Relaxed surfaces of V4GaC3 (P63/mmc)

Miller indices refer to the conventional cell with roughly a = 2.9 Å, c = 22.4 Å. A slab's termination, or an adsorbate's site, needn't be the most stable one. Unless it was free, the lattice is the bulk crystal's, which may come from another functional.

A (10-10) slab (30 C, 10 Ga and 40 V atoms), relaxed in r2SCAN:
80
Lattice="2.9162 0 0 0 22.4508 0 0 0 31.3969" pbc="T T F"
Ga 0 16.838 7.397
V 1.458 14.804 8.382
V 1.458 18.872 8.382
C 0 13.632 8.926
C 0 20.044 8.926
Ga 1.458 16.838 9.936
V 1.458 12.519 9.964
V 1.458 21.157 9.964
C 0 11.252 10.615
C 0 22.424 10.615
V 0 14.739 10.712
V 0 18.937 10.712
V 1.458 1.025 11.567
V 1.458 10.2 11.567
C 1.458 13.691 11.557
C 1.458 19.985 11.557
C 0 2.404 12.209
C 0 8.821 12.209
V 0 12.517 12.396
Ga 0 16.838 12.378
V 0 21.159 12.396
V 1.458 3.378 13.069
V 1.458 7.847 13.069
C 1.458 11.264 13.171
V 1.458 14.758 13.24
V 1.458 18.918 13.24
C 1.458 22.412 13.171
Ga 0 5.613 13.704
V 0 1.187 14.039
V 0 10.038 14.039
C 0 13.713 14.082
C 0 19.963 14.082
C 1.458 2.426 14.792
C 1.458 8.8 14.792
V 1.458 12.466 14.882
V 1.458 21.211 14.882
Ga 1.458 16.838 15.034
V 0 3.499 15.606
V 0 7.727 15.606
C 0 0 15.698
C 0 11.225 15.698
V 0 14.724 15.791
V 0 18.952 15.791
Ga 1.458 5.613 16.363
V 1.458 1.24 16.515
V 1.458 9.985 16.515
C 1.458 13.651 16.605
C 1.458 20.025 16.605
C 0 2.488 17.315
C 0 8.738 17.315
V 0 12.412 17.358
V 0 21.264 17.358
Ga 0 16.838 17.693
C 1.458 0.038 18.226
V 1.458 3.533 18.157
V 1.458 7.693 18.157
C 1.458 11.187 18.226
V 1.458 14.604 18.328
V 1.458 19.073 18.328
V 0 1.292 19
Ga 0 5.613 19.019
V 0 9.933 19
C 0 13.63 19.188
C 0 20.046 19.188
C 1.458 2.466 19.84
C 1.458 8.76 19.84
V 1.458 12.251 19.83
V 1.458 21.425 19.83
V 0 3.513 20.684
V 0 7.712 20.684
C 0 0.027 20.782
C 0 11.199 20.782
V 1.458 1.293 21.433
V 1.458 9.932 21.433
Ga 1.458 5.613 21.461
C 0 2.406 22.471
C 0 8.819 22.471
V 1.458 3.579 23.015
V 1.458 7.646 23.015
Ga 0 5.613 24

A (10-10) slab with C2V4 beyond the crystal's formula (26 C, 8 Ga and 36 V atoms), relaxed in r2SCAN:
70
Lattice="2.9162 0 0 0 22.4508 0 0 0 26.3458" pbc="T T F"
Ga 0 16.838 7.296
V 0 12.458 7.525
V 0 21.218 7.525
C 1.458 11.298 8.06
C 1.458 22.378 8.06
V 1.458 14.81 8.174
V 1.458 18.867 8.174
C 0 13.763 8.992
C 0 19.914 8.992
V 0 1.047 9.08
V 0 10.179 9.08
C 1.458 2.385 9.67
C 1.458 8.84 9.67
V 1.458 12.56 9.856
Ga 1.458 16.838 9.858
V 1.458 21.116 9.856
V 0 3.375 10.542
V 0 7.85 10.542
C 0 11.281 10.65
V 0 14.764 10.731
V 0 18.912 10.731
C 0 22.395 10.65
Ga 1.458 5.613 11.178
V 1.458 1.187 11.511
V 1.458 10.038 11.511
C 1.458 13.715 11.561
C 1.458 19.961 11.561
C 0 2.428 12.267
C 0 8.797 12.267
V 0 12.47 12.358
V 0 21.206 12.358
Ga 0 16.838 12.499
V 1.458 3.506 13.077
V 1.458 7.719 13.077
C 1.458 0 13.173
C 1.458 11.225 13.173
V 1.458 14.731 13.269
V 1.458 18.945 13.269
Ga 0 5.613 13.847
V 0 1.245 13.988
V 0 9.98 13.988
C 0 13.654 14.079
C 0 20.022 14.079
C 1.458 2.49 14.785
C 1.458 8.736 14.785
V 1.458 12.413 14.835
V 1.458 21.263 14.835
Ga 1.458 16.838 15.168
V 0 3.538 15.615
V 0 7.687 15.615
C 0 0.056 15.695
C 0 11.169 15.695
V 0 14.6 15.804
V 0 19.076 15.804
V 1.458 1.335 16.49
Ga 1.458 5.613 16.487
V 1.458 9.89 16.49
C 1.458 13.611 16.676
C 1.458 20.065 16.676
V 0 12.272 17.266
V 0 21.404 17.266
C 0 2.537 17.354
C 0 8.688 17.354
V 1.458 3.584 18.172
V 1.458 7.641 18.172
C 1.458 0.073 18.286
C 1.458 11.153 18.286
V 0 1.232 18.821
V 0 9.993 18.821
Ga 0 5.613 19.049

A (10-10) slab with V2 beyond the crystal's formula (24 C, 8 Ga and 34 V atoms), relaxed in r2SCAN:
66
Lattice="2.9162 0 0 0 22.4508 0 0 0 26.3458" pbc="T T F"
Ga 0 16.791 7.364
V 0 21.245 7.518
C 1.458 22.405 8.057
V 1.458 18.879 8.165
V 1.458 14.79 8.336
C 0 13.618 8.876
C 0 19.935 8.978
V 0 1.07 9.083
V 0 10.013 9.169
C 1.458 2.407 9.683
C 1.458 8.787 9.667
V 1.458 21.137 9.844
V 1.458 12.534 9.859
Ga 1.458 16.884 9.894
V 0 3.388 10.564
V 0 7.797 10.621
C 0 11.246 10.613
C 0 22.411 10.648
V 0 14.767 10.684
V 0 18.937 10.716
Ga 1.458 5.6 11.25
V 1.458 1.198 11.515
V 1.458 10.038 11.513
C 1.458 13.669 11.494
C 1.458 19.98 11.546
C 0 2.431 12.283
C 0 8.791 12.314
V 0 12.438 12.32
V 0 21.218 12.352
Ga 0 16.834 12.452
V 1.458 3.503 13.101
C 1.458 0 13.173
V 1.458 7.736 13.155
C 1.458 11.225 13.173
V 1.458 14.715 13.191
V 1.458 18.948 13.245
Ga 0 5.617 13.894
V 0 1.233 13.993
V 0 10.012 14.026
C 0 13.66 14.031
C 0 20.02 14.062
C 1.458 2.471 14.799
V 1.458 12.412 14.833
V 1.458 21.252 14.831
C 1.458 8.782 14.852
Ga 1.458 16.851 15.095
V 0 3.513 15.63
C 0 0.04 15.698
V 0 7.684 15.662
C 0 11.205 15.732
V 0 14.653 15.725
V 0 19.063 15.782
V 1.458 1.314 16.502
Ga 1.458 5.566 16.452
V 1.458 9.917 16.486
C 1.458 13.664 16.679
C 1.458 20.044 16.663
V 0 12.438 17.177
V 0 21.381 17.263
C 0 2.516 17.368
C 0 8.833 17.47
V 1.458 7.661 18.01
V 1.458 3.571 18.181
C 1.458 0.046 18.289
V 0 1.206 18.827
Ga 0 5.66 18.982
